Relaxed surfaces of Li2Au3 (P4/m)

Miller indices refer to the conventional cell with roughly a = 6.2 Å, c = 3.9 Å. A slab's termination, or an adsorbate's site, needn't be the most stable one. Unless it was free, the lattice is the bulk crystal's, which may come from another functional.

A (121) slab (24 Au and 16 Li atoms), relaxed in r2SCAN with the first 20 atoms held:
40
Lattice="7.4523 0 0 -3.2353 9.2138 0 0 0 21.2104" pbc="T T F"
Au 4.806 3.372 9.413
Au 2.599 5.256 9.434
Li 3.174 7.996 9.409
Li 4.205 0.643 9.452
Au 6.863 1.519 9.498
Au 2.109 2.446 9.456
Li 0.013 4.249 9.46
Li 5.261 6.109 9.502
Au 0.491 7.053 9.456
Au -1.618 8.85 9.478
Li 1.065 1.228 11.708
Au -0.538 5.818 11.712
Au 4.708 7.701 11.733
Au 5.835 0.285 11.755
Au 3.726 2.082 11.777
Li 6.313 3.088 11.751
Au 1.52 3.965 11.797
Au 4.217 4.892 11.755
Li 2.121 6.695 11.759
Li -0.083 8.555 11.801
Li 5.568 1.985 7.01
Li -0.994 7.681 6.989
Au 0.139 0.192 7.055
Au 2.884 1.126 7.122
Au 0.671 3.05 7.139
Li 1.212 5.752 7.111
Li 3.347 3.876 7.173
Au 1.719 8.495 7.243
Au -1.387 4.893 7.275
Au 3.907 6.656 7.269
Au 2.419 0.682 13.942
Au 0.26 2.445 13.936
Li 2.978 3.462 14.037
Au 1.371 8.057 13.968
Li 5.114 1.585 14.1
Au 5.654 4.288 14.071
Au 3.442 6.211 14.089
Li 0.758 5.353 14.201
Au -1.266 7.145 14.155
Li 4.084 8.87 14.222

A (121) slab with H added as an adsorbate (24 Au, 1 H and 16 Li atoms), relaxed in r2SCAN with the first 20 atoms held:
41
Lattice="7.4523 0 0 -3.2353 9.2138 0 0 0 21.2104" pbc="T T F"
Li -0.994 7.681 5.739
Au 0.139 0.192 5.805
Li 5.568 1.985 5.76
Au 2.884 1.126 5.872
Au 0.671 3.05 5.889
Li 3.347 3.876 5.923
Li 1.212 5.752 5.861
Au -1.387 4.893 6.025
Au 3.907 6.656 6.019
Au 1.719 8.495 5.993
Li 4.205 0.643 8.202
Au 6.863 1.519 8.248
Au 2.109 2.446 8.206
Au 4.806 3.372 8.163
Li 0.013 4.249 8.21
Au 2.599 5.256 8.184
Au 0.491 7.053 8.206
Li 3.174 7.996 8.159
Au -1.618 8.85 8.228
Li 5.261 6.109 8.252
Li 0.958 1.098 10.43
Au -0.641 5.695 10.444
Au 4.599 7.594 10.441
Li 6.2 2.97 10.523
Au 4.13 4.77 10.501
Li 2.013 6.557 10.54
Li -0.175 8.416 10.517
Au 5.757 0.19 10.566
Au 3.627 1.972 10.594
Au 1.403 3.853 10.614
Au 2.315 0.528 12.689
Au 0.202 2.265 12.732
Au 1.237 7.931 12.733
Li 2.817 3.333 12.823
Au 3.282 6.089 12.838
Li 4.985 1.446 12.901
Au 5.41 4.245 12.904
Au -1.411 7.023 12.881
Li 0.613 5.256 12.952
Li 3.961 8.714 12.968
H 6.261 2.951 13.695

A (121) slab with H added as an adsorbate (24 Au, 1 H and 16 Li atoms), relaxed in r2SCAN with the first 20 atoms held:
41
Lattice="7.4523 0 0 -3.2353 9.2138 0 0 0 21.2104" pbc="T T F"
Li -0.994 7.681 5.739
Au 0.139 0.192 5.805
Li 5.568 1.985 5.76
Au 2.884 1.126 5.872
Au 0.671 3.05 5.889
Li 3.347 3.876 5.923
Li 1.212 5.752 5.861
Au -1.387 4.893 6.025
Au 3.907 6.656 6.019
Au 1.719 8.495 5.993
Li 4.205 0.643 8.202
Au 6.863 1.519 8.248
Au 2.109 2.446 8.206
Au 4.806 3.372 8.163
Li 0.013 4.249 8.21
Au 2.599 5.256 8.184
Au 0.491 7.053 8.206
Li 3.174 7.996 8.159
Au -1.618 8.85 8.228
Li 5.261 6.109 8.252
Au 5.77 0.224 10.534
Li 0.979 1.145 10.451
Li 6.243 2.974 10.523
Au 4.188 4.796 10.468
Au -0.589 5.723 10.453
Li 2.023 6.591 10.497
Au 4.585 7.606 10.511
Li -0.185 8.464 10.528
Au 3.64 2.01 10.594
Au 1.486 3.918 10.609
Au 2.357 0.643 12.724
Au 0.227 2.373 12.713
Au 1.313 8.05 12.667
Au 5.69 4.236 12.786
Au 3.477 6.211 12.793
Li 5.069 1.554 12.875
Li 2.953 3.503 12.875
Au -1.287 7.112 12.875
Li 0.759 5.339 13.031
Li 4.064 8.866 12.999
H 2.598 5.32 13.894

A (121) slab with H added as an adsorbate (24 Au, 1 H and 16 Li atoms), relaxed in r2SCAN with the first 20 atoms held:
41
Lattice="7.4523 0 0 -3.2353 9.2138 0 0 0 21.2104" pbc="T T F"
Li -0.994 7.681 5.739
Au 0.139 0.192 5.805
Li 5.568 1.985 5.76
Au 2.884 1.126 5.872
Au 0.671 3.05 5.889
Li 3.347 3.876 5.923
Li 1.212 5.752 5.861
Au -1.387 4.893 6.025
Au 3.907 6.656 6.019
Au 1.719 8.495 5.993
Li 4.205 0.643 8.202
Au 6.863 1.519 8.248
Au 2.109 2.446 8.206
Au 4.806 3.372 8.163
Li 0.013 4.249 8.21
Au 2.599 5.256 8.184
Au 0.491 7.053 8.206
Li 3.174 7.996 8.159
Au -1.618 8.85 8.228
Li 5.261 6.109 8.252
Li 0.958 1.118 10.448
Au 5.708 0.126 10.518
Li 6.195 2.964 10.514
Au 4.198 4.858 10.471
Au -0.588 5.749 10.474
Li 2.043 6.581 10.544
Au 4.669 7.632 10.502
Li -0.117 8.489 10.48
Au 3.564 1.942 10.63
Au 1.394 3.817 10.65
Au -0.352 1.726 12.693
Au 0.733 7.341 12.714
Au -1.41 9.179 12.655
Au 4.909 3.436 12.802
Au 2.681 5.357 12.818
Li 4.463 0.785 12.875
Li 2.236 2.611 12.934
Au -2.024 6.307 12.911
Li 0.018 4.601 13.016
Li 3.423 8.071 12.971
H -1.879 6.223 14.503

A (121) slab with S added as an adsorbate (24 Au, 16 Li and 1 S atoms), relaxed in r2SCAN with the first 20 atoms held:
41
Lattice="7.4523 0 0 -3.2353 9.2138 0 0 0 21.2104" pbc="T T F"
Li -0.994 7.681 5.739
Au 0.139 0.192 5.805
Li 5.568 1.985 5.76
Au 2.884 1.126 5.872
Au 0.671 3.05 5.889
Li 3.347 3.876 5.923
Li 1.212 5.752 5.861
Au -1.387 4.893 6.025
Au 3.907 6.656 6.019
Au 1.719 8.495 5.993
Li 4.205 0.643 8.202
Au 6.863 1.519 8.248
Au 2.109 2.446 8.206
Au 4.806 3.372 8.163
Li 0.013 4.249 8.21
Au 2.599 5.256 8.184
Au 0.491 7.053 8.206
Li 3.174 7.996 8.159
Au -1.618 8.85 8.228
Li 5.261 6.109 8.252
Li 0.925 1.114 10.393
Au -0.625 5.691 10.435
Au 4.576 7.604 10.438
Li 2.004 6.537 10.519
Li -0.19 8.404 10.475
Au 5.725 0.167 10.565
Au 3.618 1.964 10.592
Li 6.171 2.976 10.572
Au 1.431 3.833 10.603
Au 4.168 4.772 10.551
Au 2.256 0.454 12.599
Au 0.294 2.407 12.682
Au 1.131 7.835 12.696
Au 3.208 6.131 12.833
Li 4.777 1.279 12.92
Li 2.8 3.329 12.865
Au -1.522 6.983 12.872
Li 0.514 5.194 12.99
Au 5.221 4.277 13.15
Li 3.853 8.821 13.167
S 6.107 2.457 14.39

A (121) slab with S added as an adsorbate (24 Au, 16 Li and 1 S atoms), relaxed in r2SCAN with the first 20 atoms held:
41
Lattice="7.4523 0 0 -3.2353 9.2138 0 0 0 21.2104" pbc="T T F"
Li -0.994 7.681 5.739
Au 0.139 0.192 5.805
Li 5.568 1.985 5.76
Au 2.884 1.126 5.872
Au 0.671 3.05 5.889
Li 3.347 3.876 5.923
Li 1.212 5.752 5.861
Au -1.387 4.893 6.025
Au 3.907 6.656 6.019
Au 1.719 8.495 5.993
Li 4.205 0.643 8.202
Au 6.863 1.519 8.248
Au 2.109 2.446 8.206
Au 4.806 3.372 8.163
Li 0.013 4.249 8.21
Au 2.599 5.256 8.184
Au 0.491 7.053 8.206
Li 3.174 7.996 8.159
Au -1.618 8.85 8.228
Li 5.261 6.109 8.252
Au -0.608 5.661 10.396
Au 4.557 7.583 10.449
Au 5.709 0.152 10.51
Li 0.918 1.088 10.459
Li 6.235 2.938 10.497
Au 4.141 4.768 10.53
Li -0.195 8.406 10.504
Au 3.632 1.963 10.561
Au 1.451 3.863 10.602
Li 2.02 6.535 10.663
Au 2.291 0.581 12.67
Au 0.248 2.322 12.757
Li 2.898 3.308 12.796
Au 5.761 4.157 12.77
Au -1.257 7.039 12.751
Au 1.288 8.198 12.78
Li 5.13 1.544 12.891
Au 3.596 5.872 12.946
Li 4.067 8.679 13.5
Li 0.77 5.546 13.7
S 2.474 7.121 14.588

A (121) slab (24 Au and 16 Li atoms), relaxed in r2SCAN with the first 20 atoms held:
40
Lattice="7.4523 0 0 -3.2353 9.2138 0 0 0 21.2104" pbc="T T F"
Li -0.994 7.681 5.739
Au 0.139 0.192 5.805
Li 5.568 1.985 5.76
Au 2.884 1.126 5.872
Au 0.671 3.05 5.889
Li 3.347 3.876 5.923
Li 1.212 5.752 5.861
Au -1.387 4.893 6.025
Au 3.907 6.656 6.019
Au 1.719 8.495 5.993
Li 4.205 0.643 8.202
Au 6.863 1.519 8.248
Au 2.109 2.446 8.206
Au 4.806 3.372 8.163
Li 0.013 4.249 8.21
Au 2.599 5.256 8.184
Au 0.491 7.053 8.206
Li 3.174 7.996 8.159
Au -1.618 8.85 8.228
Li 5.261 6.109 8.252
Li 0.929 1.104 10.449
Au -0.634 5.694 10.444
Li 6.178 2.949 10.533
Au 4.136 4.773 10.494
Au 4.598 7.598 10.456
Li -0.189 8.419 10.537
Au 5.719 0.157 10.56
Au 3.59 1.946 10.607
Au 1.429 3.872 10.623
Li 2.02 6.549 10.558
Au 2.25 0.499 12.704
Au 0.096 2.275 12.707
Au 1.201 7.865 12.739
Au 5.481 4.111 12.848
Li 4.955 1.403 12.901
Li 2.816 3.284 12.857
Au 3.287 6.029 12.856
Au -1.442 6.963 12.895
Li 0.585 5.183 12.971
Li 3.919 8.684 12.966
